Relaxed point defects in ScSb3Te6 (R-3m)

Each is one defect in a periodic cell, named by the atoms that it adds and removes. Nearby atoms may have rearranged, and its site needn't be the most stable one. Unless it was free, the lattice is the bulk crystal's, which may come from another functional.

Sn in place of one Sb atom (Sb35Sc12SnTe72, charge +1), relaxed in r2SCAN+rVV10:
120
Lattice="-4.2427 -12.2476 10.3862 -12.7281 2.4495 10.3862 -12.7281 -2.4495 -10.3862" pbc="T T T"
Te -14.959 -3.735 -6.808
Te -12.809 -2.397 -3.665
Te -14.968 -6.04 -3.584
Te -10.499 -6.037 -3.575
Te -16.93 -2.566 -3.556
Te -8.502 -2.578 -3.576
Sb -14.846 -8.57 -2.075
Sb -19.1 -1.223 -2.085
Sb -12.744 -4.916 -2.005
Sn -14.9 -1.153 -1.998
Sb -10.59 -1.196 -2.028
Sb -6.371 -1.218 -2.037
Sc -8.497 -4.896 -1.752
Sc -16.982 -4.91 -1.75
Te -14.836 -11.015 -0.02
Te -16.966 -7.347 -0.01
Te -12.725 -7.332 -0.014
Te -8.486 -7.341 0.002
Te -19.095 -3.664 0.002
Te -10.606 -3.668 0.019
Te -6.362 -3.668 0.004
Te -14.851 -3.625 -0.009
Te -16.925 -0.015 -0.039
Te -12.762 -0.005 -0.024
Sc -16.955 -9.801 1.738
Sc -21.211 -2.441 1.767
Sc -12.706 -2.441 1.791
Sc -4.224 -2.439 1.764
Sb -19.079 -13.481 2.016
Sb -14.865 -13.493 2.01
Sb -21.215 -9.776 2.011
Sb -12.706 -9.787 2.024
Sb -23.323 -6.117 2.026
Sb -19.098 -6.123 2.037
Sb -14.835 -6.128 2.046
Sb -6.349 -6.123 2.033
Sb -25.458 -2.443 2.024
Sb -16.966 -2.441 2.045
Sb -8.479 -2.44 2.043
Sb -10.604 -6.122 2.061
Te -16.961 -12.125 3.56
Te -18.964 -8.652 3.561
Te -23.449 -8.633 3.574
Te -14.959 -8.649 3.567
Te -10.48 -8.646 3.585
Te -21.211 -4.762 3.578
Te -12.728 -4.764 3.596
Te -4.239 -4.757 3.584
Te -23.228 -1.283 3.578
Te -19.221 -1.292 3.597
Te -14.727 -1.291 3.595
Te -10.72 -1.288 3.603
Te -6.226 -1.286 3.586
Te -21.216 -12.245 3.741
Te -12.715 -12.247 3.736
Te -25.453 -4.895 3.756
Te -16.974 -4.9 3.758
Te -8.483 -4.897 3.763
Te -21.205 -7.331 6.619
Te -12.718 -7.342 6.627
Te -4.238 -7.344 6.615
Te -16.971 0.007 6.621
Te -8.473 0.005 6.609
Te -18.968 -10.95 6.81
Te -10.486 -10.952 6.798
Te -6.482 -10.95 6.793
Te -23.452 -10.943 6.779
Te -14.955 -10.95 6.797
Te -25.444 -7.473 6.788
Te -16.964 -7.467 6.802
Te -8.48 -7.477 6.792
Te -19.222 -3.596 6.81
Te -14.727 -3.6 6.802
Te -10.719 -3.602 6.794
Te -6.232 -3.596 6.802
Te -12.72 -0.127 6.795
Sb -21.217 -9.777 8.319
Sb -4.242 -9.804 8.339
Sb -19.079 -6.109 8.347
Sb -10.596 -6.114 8.325
Sb -6.367 -6.122 8.345
Sb -8.481 -2.457 8.348
Sb -14.849 1.228 8.318
Sb -10.609 1.238 8.342
Sb -12.724 -9.797 8.351
Sb -23.347 -6.11 8.355
Sb -14.845 -6.11 8.358
Sb -16.974 -2.455 8.352
Sc -25.457 -9.795 8.603
Sc -16.959 -9.773 8.613
Sc -8.494 -9.799 8.608
Sc -12.729 -2.449 8.612
Te -25.435 -12.243 10.373
Te -12.738 -12.245 10.385
Te -8.487 -12.246 10.376
Te -23.312 -8.581 10.37
Te -19.084 -8.573 10.381
Te -14.847 -8.564 10.384
Te -10.609 -8.57 10.384
Te -6.362 -8.569 10.37
Te -16.966 -4.894 10.386
Te -12.724 -4.892 10.382
Te -8.481 -4.889 10.377
Te -14.845 -1.225 10.381
Te -10.601 -1.218 10.377
Sc -21.194 -7.337 12.141
Sc -12.72 -7.33 12.147
Sb -23.331 -11.025 12.445
Sb -14.831 -11.025 12.431
Sb -10.598 -11.026 12.434
Sb -16.965 -7.327 12.42
Sb -14.848 -3.671 12.443
Sb -19.089 -11.016 12.456
Te -21.217 -9.652 13.974
Te -12.731 -9.658 13.962
Te -19.214 -6.189 13.971
Te -14.725 -6.188 13.975
Te -16.972 -9.796 14.149
Te -14.727 -8.499 17.177
Te -16.967 -9.797 20.762

One interstitial H atom (HSb18Sc6Te36, charge +1), loosely relaxed in r2SCAN+rVV10:
61
Lattice="-4.2427 -2.4495 -10.3862 8.4854 4.899 -10.3862 12.7281 -7.3486 0" pbc="T T T"
Sc 8.495 0.025 -18.991
Sb 14.851 -3.697 -18.742
Te 8.477 -2.291 -17.184
Te 6.485 1.174 -17.17
Te 14.738 -6.163 -17.13
Te 12.715 -2.475 -16.976
H 16.959 -3.653 -15.373
Te 8.518 -4.898 -14.151
Te 16.996 -4.87 -14.12
Te 12.723 -5.022 -13.951
Te 6.462 -1.188 -13.952
Te 10.476 -1.14 -13.956
Te 14.954 -1.132 -13.977
Te 2.01 -1.184 -13.919
Te 8.483 2.326 -13.948
Sb 6.39 -3.72 -12.457
Sb 8.508 -7.341 -12.414
Sb 2.101 -3.732 -12.446
Sb 10.61 -3.651 -12.413
Sb 14.805 -3.62 -12.417
Sb 19.149 -3.6 -12.382
Sb 12.704 0.001 -12.408
Sb 4.226 -0.275 -12.234
Sc 12.72 -7.343 -12.136
Sc 8.47 0.009 -12.14
Te 8.491 -9.786 -10.378
Te 2.126 -6.11 -10.365
Te 6.371 -6.105 -10.361
Te 10.615 -6.106 -10.37
Te 14.845 -6.107 -10.36
Te 4.245 -2.495 -10.414
Te 0.01 -2.439 -10.373
Te 8.48 -2.426 -10.383
Te 12.719 -2.436 -10.373
Te 16.965 -2.432 -10.37
Te 6.362 1.243 -10.357
Te 10.599 1.245 -10.369
Sc 16.983 -4.873 -8.601
Sc 8.5 -4.819 -8.631
Sb -2.106 -1.241 -8.362
Sb 14.803 -1.236 -8.353
Sb 12.729 -4.882 -8.314
Sb 2.121 -1.197 -8.308
Sb 6.355 -1.194 -8.331
Sb 10.605 -1.209 -8.322
Sb 8.484 2.462 -8.32
Sb 4.247 -4.964 -8.207
Te 8.486 -7.154 -6.867
Te 6.495 -3.722 -6.783
Te 14.97 -3.72 -6.788
Te 4.245 0.168 -6.783
Te 2.003 -3.719 -6.738
Te 10.494 -3.715 -6.747
Te 12.726 -7.346 -6.62
Te 8.465 0.009 -6.617
Te 4.23 -2.455 -3.768
Te 10.498 -6.027 -3.562
Te 14.972 -6.041 -3.609
Te 8.485 -2.599 -3.594
Sb 2.119 -1.211 -2.051
Sc 8.479 -4.886 -1.745

One interstitial H atom (HSb18Sc6Te36, charge -1), loosely relaxed in r2SCAN+rVV10:
61
Lattice="-4.2427 -2.4495 -10.3862 8.4854 4.899 -10.3862 12.7281 -7.3486 0" pbc="T T T"
Te 16.934 -4.896 -20.75
Sc 8.504 -0.027 -19.02
Sb 14.833 -3.69 -18.622
Te 8.422 -2.289 -17.174
Te 6.495 1.145 -17.208
Te 2.001 1.121 -17.083
Te 12.677 -2.462 -16.973
Te 14.721 -1.01 -14.262
Te 4.32 2.391 -14.248
Te 8.507 -4.898 -14.115
Te 1.998 -1.216 -13.951
Te 6.433 -1.211 -13.975
Te 10.401 -1.161 -13.969
Te 12.793 -5.017 -13.936
Te 8.465 2.314 -13.934
H 16.714 -2.231 -12.785
Sb 15.113 -3.404 -12.693
Sb 19.116 -3.644 -12.464
Sb 12.614 0.024 -12.46
Sb 8.505 -7.337 -12.426
Sb 6.337 -3.757 -12.409
Sb 2.147 -3.747 -12.39
Sb 10.694 -3.671 -12.397
Sb 4.209 -0.029 -12.425
Sc 12.758 -7.326 -12.155
Sc 8.415 -0.029 -12.139
Te 6.352 -6.202 -10.373
Te 10.62 -6.126 -10.389
Te 14.852 -6.077 -10.393
Te -0.001 -2.456 -10.39
Te 4.229 -2.476 -10.4
Te 8.475 -2.474 -10.398
Te 12.772 -2.446 -10.391
Te 14.837 1.138 -10.395
Te 6.329 1.224 -10.373
Te 10.565 1.228 -10.392
Te 17.017 -2.44 -10.066
Sc 8.472 -4.925 -8.628
Sc 4.229 2.429 -8.559
Sb 4.224 -4.926 -8.37
Sb 10.638 -1.254 -8.388
Sb 2.134 -1.2 -8.385
Sb 6.356 -1.236 -8.391
Sb 12.733 -4.881 -8.345
Sb 14.825 -1.259 -8.278
Sb -2.143 -1.239 -8.346
Sb 8.458 2.436 -8.3
Te 6.475 -3.736 -6.852
Te 8.543 -7.166 -6.758
Te 1.992 -3.738 -6.809
Te 10.479 -3.729 -6.794
Te 4.244 0.091 -6.791
Te 14.937 -3.774 -6.742
Te 0.011 -0.02 -6.657
Te 8.463 -0.048 -6.648
Te 10.601 -6.073 -3.653
Te 4.202 -2.432 -3.737
Te 2.251 1.299 -3.601
Te 8.474 -2.731 -3.52
Sb 2.098 -1.18 -1.996
Sc 8.389 -5.284 -1.877

One interstitial H atom (HSb18Sc6Te36, atomic moments summing to 0.6 μB), loosely relaxed in r2SCAN+rVV10:
61
Lattice="-4.2427 -2.4495 -10.3862 8.4854 4.899 -10.3862 12.7281 -7.3486 0" pbc="T T T"
Sc 8.506 -0.027 -19.024
Sb 14.849 -3.689 -18.652
Te 8.471 -2.321 -17.191
Te 6.485 1.124 -17.177
Te 1.999 1.135 -17.1
Te 12.692 -2.462 -16.994
Te 14.735 -1.039 -14.255
Te 4.328 2.428 -14.198
Te 8.506 -4.922 -14.109
Te 2.001 -1.191 -13.958
Te 6.443 -1.208 -13.986
Te 10.408 -1.181 -13.98
Te 12.789 -5.007 -13.942
Te 8.48 2.295 -13.939
H 16.754 -2.077 -12.827
Sb 15.047 -3.447 -12.654
Sb 12.613 0.029 -12.483
Sb 8.499 -7.344 -12.409
Sb 2.151 -3.723 -12.397
Sb 6.336 -3.738 -12.416
Sb 10.677 -3.677 -12.397
Sb 4.209 -0.035 -12.424
Sb 6.427 3.651 -12.391
Sc 12.751 -7.327 -12.152
Sc 8.436 -0.041 -12.139
Te 6.346 -6.183 -10.37
Te 10.614 -6.136 -10.375
Te 14.855 -6.072 -10.399
Te 4.226 -2.463 -10.399
Te 8.478 -2.479 -10.383
Te 12.769 -2.451 -10.387
Te -0.016 -2.449 -10.383
Te 6.343 1.202 -10.365
Te 10.573 1.222 -10.389
Te 14.836 1.158 -10.413
Te 8.455 4.883 -10.359
Te 17.056 -2.449 -10.197
Sc 8.465 -4.924 -8.623
Sc 4.224 2.423 -8.582
Sb 4.219 -4.927 -8.359
Sb 12.718 -4.878 -8.352
Sb 10.633 -1.267 -8.378
Sb 2.119 -1.203 -8.381
Sb 6.358 -1.241 -8.356
Sb -2.146 -1.266 -8.325
Sb 14.83 -1.263 -8.318
Sb 8.462 2.416 -8.28
Te 8.504 -7.195 -6.751
Te 14.938 -3.762 -6.767
Te 1.986 -3.727 -6.804
Te 6.46 -3.747 -6.819
Te 10.479 -3.746 -6.779
Te 4.226 0.108 -6.796
Te -0.018 -0.015 -6.651
Te 8.472 -0.057 -6.624
Te 4.202 -2.424 -3.752
Te 10.574 -6.122 -3.595
Te 14.97 -6.044 -3.597
Te 8.479 -2.678 -3.549
Sb 2.114 -1.193 -2.012
Sc 8.383 -5.197 -1.897

Zn in place of one Sb atom (Sb17Sc6Te36Zn, charge +1), loosely relaxed in r2SCAN+rVV10:
60
Lattice="-4.2427 -2.4495 -10.3862 8.4854 4.899 -10.3862 12.7281 -7.3486 0" pbc="T T T"
Sc 8.509 -0.061 -19.019
Sb 14.891 -3.69 -18.787
Te 8.523 -2.354 -17.153
Te 6.519 1.134 -17.217
Te 2.002 1.085 -17.132
Te 12.746 -2.485 -17.017
Te 4.26 2.451 -14.178
Te 12.748 -5.028 -13.979
Te 2.015 -1.154 -13.968
Te 10.501 -1.162 -13.981
Te 14.998 -1.156 -14.024
Te 6.482 -1.01 -13.984
Te 8.541 2.322 -14
Te 7.187 -4.773 -13.775
Sb 14.892 -3.683 -12.496
Sb 4.237 0.052 -12.471
Sb 12.738 0.09 -12.515
Sb 2.237 -3.608 -12.365
Sb 6.417 3.589 -12.418
Sb 8.331 -7.395 -12.349
Sb 10.777 -3.574 -12.333
Sc 12.712 -7.355 -12.165
Sc 8.485 0.01 -12.165
Zn 6.533 -2.879 -12.085
Te 4.402 -2.542 -10.508
Te 12.692 -2.469 -10.503
Te 10.614 -6.147 -10.39
Te 0.089 -2.5 -10.445
Te 8.521 -2.451 -10.367
Te 16.972 -2.488 -10.386
Te 2.121 1.208 -10.4
Te 10.627 1.241 -10.404
Te 14.855 1.178 -10.427
Te 6.321 -6.197 -10.304
Te 6.36 1.184 -10.335
Sc 8.497 -4.94 -8.669
Sc 16.947 -4.9 -8.583
Sb 4.246 -4.911 -8.357
Sb 12.716 -4.921 -8.404
Sb -2.114 -1.28 -8.406
Sb 2.124 -1.226 -8.309
Sb 6.37 -1.242 -8.338
Sb 10.66 -1.207 -8.315
Sb 14.919 -1.241 -8.278
Sb 8.473 2.401 -8.277
Te 8.539 -7.251 -6.854
Te 10.501 -3.78 -6.854
Te 2.008 -3.762 -6.776
Te 6.482 -3.8 -6.841
Te 14.917 -3.73 -6.766
Te 4.239 0.117 -6.802
Te 0.009 -0.017 -6.677
Te 8.496 -0.058 -6.608
Te 4.311 -2.408 -3.804
Te 8.665 -2.728 -3.653
Te 10.495 -6.172 -3.558
Te 14.923 -5.996 -3.603
Sb 2.161 -1.173 -2.134
Sc 8.5 -4.968 -1.759
Te 0.029 -0.009 -0.06

Zn in place of one Sb atom (Sb35Sc12Te72Zn, charge -1), relaxed in r2SCAN+rVV10:
120
Lattice="-4.2427 -12.2476 10.3862 -12.7281 2.4495 10.3862 -12.7281 -2.4495 -10.3862" pbc="T T T"
Te -14.97 -3.737 -6.803
Te -12.678 -2.479 -3.741
Te -10.505 -6.052 -3.56
Te -14.97 -6.043 -3.576
Te -16.984 -2.588 -3.569
Te -8.506 -2.581 -3.563
Zn -14.851 -1.213 -3.023
Sb -14.839 -8.563 -2.044
Sb -12.756 -4.896 -1.992
Sb -19.048 -1.208 -2.031
Sb -10.632 -1.207 -2.018
Sb -6.379 -1.233 -2.037
Sc -8.501 -4.904 -1.764
Sc -16.948 -4.875 -1.748
Te -19.089 -11.022 0
Te -14.845 -11.023 0.001
Te -12.727 -7.352 0.001
Te -8.488 -7.351 0.008
Te -16.966 -7.343 -0.001
Te -19.089 -3.667 -0.001
Te -10.612 -3.677 0.009
Te -6.363 -3.676 0
Te -14.855 -3.635 0.008
Te -16.917 -0.032 0.013
Te -12.76 -0.009 0.014
Te -4.244 -0.002 -0.006
Sc -16.952 -9.792 1.778
Sc -21.205 -2.447 1.77
Sc -12.74 -2.434 1.751
Sc -4.236 -2.439 1.764
Sb -19.079 -13.469 2.029
Sb -21.207 -9.784 2.029
Sb -23.323 -6.124 2.037
Sb -14.833 -6.073 1.986
Sb -6.359 -6.128 2.033
Sb -25.45 -2.429 2.031
Sb -16.962 -2.44 2.033
Sb -8.487 -2.436 2.036
Sb -14.834 -13.463 2.072
Sb -12.749 -9.808 2.076
Sb -19.086 -6.126 2.051
Sb -10.624 -6.131 2.063
Te -16.981 -12.115 3.586
Te -23.448 -8.636 3.584
Te -18.972 -8.636 3.576
Te -14.981 -8.631 3.577
Te -10.494 -8.647 3.6
Te -21.209 -4.77 3.586
Te -12.734 -4.755 3.583
Te -4.245 -4.76 3.581
Te -23.204 -1.301 3.577
Te -19.21 -1.29 3.569
Te -14.733 -1.294 3.595
Te -10.737 -1.297 3.58
Te -6.249 -1.297 3.579
Te -12.73 -12.26 3.749
Te -21.207 -12.243 3.757
Te -25.456 -4.895 3.759
Te -16.971 -4.907 3.756
Te -8.491 -4.901 3.764
Te -21.208 -7.362 6.65
Te -12.726 -7.347 6.628
Te -4.237 -7.343 6.636
Te -16.967 0 6.629
Te -8.462 0.015 6.639
Te -23.439 -10.95 6.808
Te -14.982 -10.957 6.817
Te -10.489 -10.957 6.804
Te -6.48 -10.954 6.804
Te -18.98 -10.928 6.834
Te -25.449 -7.479 6.807
Te -16.972 -7.495 6.822
Te -8.481 -7.479 6.811
Te -19.22 -3.609 6.805
Te -14.728 -3.609 6.808
Te -10.721 -3.602 6.804
Te -6.231 -3.598 6.818
Te -12.722 -0.132 6.807
Sb -19.093 -6.127 8.337
Sb -10.602 -6.119 8.34
Sb -14.842 1.232 8.349
Sb -21.215 -9.837 8.385
Sb -12.735 -9.81 8.354
Sb -4.24 -9.813 8.362
Sb -23.339 -6.116 8.36
Sb -14.862 -6.127 8.356
Sb -6.369 -6.109 8.36
Sb -16.979 -2.46 8.354
Sb -8.479 -2.449 8.351
Sb -10.601 1.225 8.351
Sc -25.452 -9.799 8.624
Sc -16.982 -9.832 8.647
Sc -8.488 -9.806 8.621
Sc -12.731 -2.452 8.619
Te -25.46 -12.244 10.385
Te -12.72 -12.244 10.393
Te -23.337 -8.569 10.391
Te -19.092 -8.571 10.401
Te -14.85 -8.574 10.393
Te -10.606 -8.575 10.383
Te -16.967 -4.896 10.393
Te -12.727 -4.898 10.39
Te -8.487 -4.897 10.386
Te -14.851 -1.227 10.385
Te -10.607 -1.223 10.384
Te -12.729 2.449 10.381
Sc -21.218 -7.35 12.164
Sc -12.716 -7.356 12.165
Sb -23.255 -11.069 12.331
Sb -14.889 -11.063 12.364
Sb -19.102 -11.031 12.437
Sb -16.964 -7.344 12.427
Sb -14.85 -3.677 12.44
Sb -10.627 -11.012 12.453
Te -21.225 -9.675 13.963
Te -12.736 -9.664 13.96
Te -19.217 -6.193 13.973
Te -14.724 -6.192 13.977
Te -16.967 -9.807 14.139
Te -14.72 -8.502 17.194

Hg in place of one Sb atom (HgSb17Sc6Te36, charge +1), loosely relaxed in r2SCAN+rVV10:
60
Lattice="-4.2428 -2.4496 -10.3865 8.4855 4.8991 -10.3865 12.7283 -7.3487 0" pbc="T T T"
Sc 8.524 -0.053 -18.99
Sb 14.878 -3.684 -18.785
Te 6.521 1.155 -17.216
Te 8.561 -2.331 -17.108
Te 2.002 1.099 -17.126
Te 12.762 -2.499 -17.011
Te 16.968 -4.88 -14.186
Te 6.495 -0.86 -14.115
Te 12.722 -5.017 -13.978
Te 7.195 -4.884 -13.961
Te 2.01 -1.151 -13.987
Te 10.512 -1.169 -13.981
Te 14.98 -1.17 -14.038
Te 8.563 2.333 -13.996
Sb 14.87 -3.676 -12.493
Sb 4.23 0.08 -12.524
Sb 12.738 0.081 -12.497
Sb 8.326 -7.431 -12.363
Sb 2.215 -3.6 -12.356
Sb 6.418 3.582 -12.406
Sb 10.773 -3.573 -12.31
Sc 12.714 -7.346 -12.183
Sc 8.489 0.006 -12.194
Hg 6.521 -2.912 -12.132
Te 12.7 -2.465 -10.487
Te 10.605 -6.153 -10.405
Te 0.091 -2.49 -10.436
Te 4.293 -2.475 -10.383
Te 16.968 -2.501 -10.384
Te 2.139 1.196 -10.414
Te 10.638 1.237 -10.383
Te 14.858 1.179 -10.424
Te 6.31 -6.194 -10.336
Te 8.606 -2.398 -10.271
Te 6.37 1.158 -10.329
Sc 8.484 -4.936 -8.687
Sc 4.234 2.429 -8.573
Sb 4.249 -4.891 -8.363
Sb 12.722 -4.936 -8.401
Sb -2.118 -1.261 -8.391
Sb 2.127 -1.231 -8.3
Sb 6.364 -1.247 -8.313
Sb 10.679 -1.198 -8.282
Sb 8.473 2.392 -8.26
Sb 14.922 -1.242 -8.248
Te 8.522 -7.242 -6.853
Te 10.502 -3.809 -6.868
Te 2.025 -3.751 -6.75
Te 6.485 -3.811 -6.834
Te 14.916 -3.747 -6.759
Te 4.235 0.112 -6.78
Te -0.013 -0.011 -6.663
Te 8.504 -0.058 -6.586
Te 4.336 -2.409 -3.789
Te 8.647 -2.775 -3.69
Te 10.488 -6.207 -3.568
Te 14.931 -6.012 -3.616
Sb 2.169 -1.172 -2.125
Sc 8.491 -4.986 -1.782
Te 0.029 -0.015 -0.07

Hg in place of one Sb atom (HgSb35Sc12Te72, charge -1), relaxed in r2SCAN+rVV10:
120
Lattice="-4.2428 -12.2478 10.3865 -12.7283 2.4496 10.3865 -12.7283 -2.4496 -10.3865" pbc="T T T"
Te -14.967 -3.736 -6.789
Te -12.519 -2.578 -3.821
Te -10.492 -6.068 -3.56
Te -14.966 -6.049 -3.582
Te -17.138 -2.687 -3.636
Te -8.48 -2.586 -3.563
Hg -14.85 -1.214 -3.107
Sb -14.84 -8.563 -2.042
Sb -12.736 -4.913 -2
Sb -19.082 -1.218 -2.041
Sb -10.607 -1.222 -2.032
Sb -6.366 -1.229 -2.031
Sc -16.96 -4.901 -1.758
Sc -8.497 -4.91 -1.756
Te -19.089 -11.03 0.013
Te -14.846 -11.022 0.006
Te -12.737 -7.355 0.014
Te -8.485 -7.351 0.016
Te -16.97 -7.35 -0.002
Te -19.092 -3.668 -0.008
Te -10.615 -3.684 0.002
Te -6.358 -3.675 0.003
Te -14.859 -3.638 -0.01
Te -16.923 -0.031 0.003
Te -12.758 -0.004 -0.007
Te -4.238 0.001 0.007
Te -0.007 0.002 0.007
Sc -12.741 -2.424 1.735
Sc -16.944 -9.786 1.787
Sc -21.2 -2.439 1.763
Sc -4.231 -2.434 1.773
Sb -19.082 -13.467 2.042
Sb -21.207 -9.783 2.037
Sb -23.322 -6.126 2.043
Sb -19.085 -6.118 2.048
Sb -14.841 -6.071 1.98
Sb -6.357 -6.127 2.037
Sb -25.451 -2.428 2.033
Sb -16.958 -2.437 2.019
Sb -8.492 -2.44 2.023
Sb -14.83 -13.459 2.076
Sb -12.752 -9.806 2.08
Sb -10.629 -6.133 2.065
Te -16.976 -12.111 3.596
Te -23.449 -8.637 3.592
Te -18.97 -8.621 3.576
Te -14.978 -8.624 3.584
Te -10.494 -8.646 3.605
Te -21.206 -4.76 3.582
Te -4.244 -4.758 3.587
Te -12.741 -4.745 3.568
Te -23.192 -1.306 3.57
Te -19.206 -1.296 3.566
Te -14.731 -1.293 3.581
Te -10.738 -1.293 3.561
Te -6.267 -1.306 3.574
Te -12.724 -12.264 3.748
Te -21.213 -12.243 3.769
Te -25.452 -4.894 3.765
Te -16.971 -4.9 3.75
Te -8.496 -4.899 3.761
Te -12.727 -7.346 6.628
Te -4.239 -7.347 6.64
Te -16.963 0.003 6.631
Te -8.491 0.011 6.642
Te -21.22 -7.336 6.659
Te -14.983 -10.958 6.817
Te -10.491 -10.959 6.805
Te -6.48 -10.952 6.81
Te -23.441 -10.945 6.808
Te -18.975 -10.745 6.772
Te -25.447 -7.482 6.816
Te -16.959 -7.471 6.822
Te -8.485 -7.487 6.813
Te -19.218 -3.604 6.809
Te -14.727 -3.602 6.807
Te -10.728 -3.604 6.805
Te -6.244 -3.624 6.816
Te -12.725 -0.134 6.813
Sb -19.087 -6.116 8.346
Sb -10.606 -6.122 8.341
Sb -21.222 -9.807 8.387
Sb -12.738 -9.809 8.355
Sb -4.238 -9.813 8.368
Sb -23.342 -6.115 8.377
Sb -14.854 -6.113 8.357
Sb -6.378 -6.124 8.364
Sb -16.976 -2.456 8.357
Sb -8.486 -2.462 8.356
Sb -14.842 1.235 8.354
Sb -10.616 1.23 8.358
Sc -25.459 -9.806 8.623
Sc -16.973 -9.811 8.648
Sc -8.494 -9.812 8.628
Sc -12.736 -2.454 8.626
Te -25.465 -12.236 10.388
Te -12.717 -12.242 10.393
Te -23.346 -8.573 10.405
Te -19.092 -8.562 10.405
Te -14.847 -8.562 10.393
Te -10.607 -8.575 10.388
Te -16.963 -4.891 10.396
Te -12.723 -4.898 10.4
Te -8.49 -4.901 10.389
Te -14.852 -1.224 10.392
Te -10.61 -1.224 10.387
Sc -12.715 -7.358 12.173
Sc -21.214 -7.35 12.174
Sb -23.25 -11.073 12.33
Sb -14.896 -11.058 12.349
Sb -19.102 -11.034 12.421
Sb -16.967 -7.343 12.432
Sb -14.847 -3.678 12.448
Sb -10.636 -11.013 12.456
Te -21.22 -9.678 13.962
Te -12.747 -9.668 13.959
Te -19.215 -6.19 13.981
Te -14.724 -6.195 13.983
Te -16.966 -9.809 14.132
Te -14.727 -8.504 17.191

C in place of one Te atom (CSb18Sc6Te35, charge -2), relaxed in r2SCAN+rVV10:
60
Lattice="-4.2428 -2.4496 -10.3865 8.4855 4.8991 -10.3865 12.7283 -7.3487 0" pbc="T T T"
Sc 8.478 0.008 -18.981
Sb 14.842 -3.667 -18.744
Te 8.477 -2.311 -17.189
Te 2.026 1.171 -17.161
Te 6.471 1.186 -17.184
Te 12.716 -2.449 -17.033
Te 8.505 -4.883 -14.108
Te 15.054 -1.188 -14.055
Te 12.791 -5.097 -13.986
Te 10.531 -1.179 -13.964
Te 1.985 -1.077 -13.992
Te 6.505 -1.077 -14.048
Te 8.436 2.251 -13.984
C 4.247 2.449 -13.334
Sb 15.222 -3.89 -12.605
Sb 4.245 0.433 -12.61
Sb 5.992 3.458 -12.588
Sb 6.352 -3.582 -12.459
Sb 12.81 -0.057 -12.469
Sb 8.411 -7.404 -12.445
Sb 10.716 -3.688 -12.419
Sb 2.165 -3.574 -12.418
Sc -0.032 -0.022 -12.19
Sc 8.496 -0.013 -12.186
Te 2.123 -6.098 -10.396
Te 6.355 -6.096 -10.401
Te 10.584 -6.135 -10.398
Te -0.018 -2.465 -10.401
Te 8.511 -2.466 -10.399
Te 12.778 -2.484 -10.377
Te 4.244 -2.394 -10.374
Te 10.63 1.2 -10.401
Te 8.433 4.867 -10.385
Te 16.963 -2.419 -10.347
Te 2.091 1.204 -10.325
Te 6.392 1.196 -10.342
Sc 8.487 -4.91 -8.595
Sc 4.254 2.454 -8.581
Sb 4.237 -4.828 -8.386
Sb -2.196 -1.273 -8.445
Sb 10.666 -1.273 -8.395
Sb 2.108 -1.216 -8.351
Sb 6.369 -1.237 -8.366
Sb 14.842 -1.224 -8.368
Sb 8.49 2.433 -8.355
Sb 12.728 -4.919 -8.345
Te 8.506 -7.236 -6.801
Te 2.002 -3.752 -6.769
Te 6.482 -3.752 -6.792
Te 10.475 -3.735 -6.767
Te 14.959 -3.739 -6.805
Te 4.244 0.121 -6.809
Te -0.037 -0.023 -6.649
Te 8.49 -0.02 -6.647
Te 4.269 -2.436 -3.728
Te 10.418 -6.071 -3.606
Te 8.489 -2.546 -3.576
Te 2.186 1.256 -3.608
Sb 2.037 -1.263 -2.051
Sc 8.483 -4.891 -1.801

C in place of one Te atom (CSb18Sc6Te35), relaxed in r2SCAN+rVV10:
60
Lattice="-4.2428 -2.4496 -10.3865 8.4855 4.8991 -10.3865 12.7283 -7.3487 0" pbc="T T T"
Sc 8.488 -0.029 -19.012
Sb 14.823 -3.727 -18.706
Te 8.38 -2.321 -17.203
Te 6.441 1.099 -17.162
Te 14.647 -6.227 -17.113
Te 12.676 -2.577 -16.953
Te 8.508 -4.887 -14.215
Te 14.907 -0.963 -14.088
Te 12.839 -5.006 -13.883
Te 1.998 -1.227 -13.923
Te 6.395 -1.186 -13.938
Te 10.429 -1.187 -13.946
Te 8.398 2.349 -13.942
Sb 16.198 -3.23 -13.136
C 18.151 -2.116 -13.087
Sb 8.462 -7.336 -12.625
Sb 10.71 -3.772 -12.478
Sb 6.375 -3.744 -12.492
Sb 2.089 -3.797 -12.434
Sb 12.597 -0.049 -12.314
Sc 12.687 -7.298 -12.214
Sb 4.146 -0.252 -12.234
Sc 8.426 -0.055 -12.139
Sb 6.468 3.605 -12.12
Te 10.514 -6.209 -10.472
Te 21.155 -2.47 -10.47
Te 6.324 -6.184 -10.411
Te -0.037 -2.498 -10.407
Te 4.21 -2.513 -10.447
Te 8.435 -2.495 -10.367
Te 12.713 -2.518 -10.353
Te 14.822 1.154 -10.359
Te 10.55 1.251 -10.444
Te 16.732 -2.594 -10.294
Te 2.048 1.17 -10.326
Te 6.316 1.019 -10.169
Sc 8.415 -4.977 -8.653
Sc 4.131 2.311 -8.571
Sb 10.615 -1.263 -8.504
Sb 12.651 -4.931 -8.38
Sb 2.096 -1.256 -8.382
Sb -2.073 -1.362 -8.317
Sb 6.359 -1.302 -8.29
Sb 14.67 -1.304 -8.342
Sb 4.171 -5.069 -8.182
Sb 8.361 2.348 -8.224
Te 10.417 -3.677 -6.898
Te 8.47 -7.324 -6.815
Te 6.48 -3.924 -6.761
Te 14.842 -3.826 -6.785
Te 4.168 0.044 -6.755
Te 1.952 -3.799 -6.735
Te -0.058 -0.078 -6.651
Te 8.419 -0.064 -6.593
Te 10.518 -5.769 -4.173
Te 4.219 -2.544 -3.761
Te 2.232 1.266 -3.7
Te 8.486 -2.625 -3.555
Sb 2.126 -1.232 -2.125
Sc 8.685 -5.153 -1.93
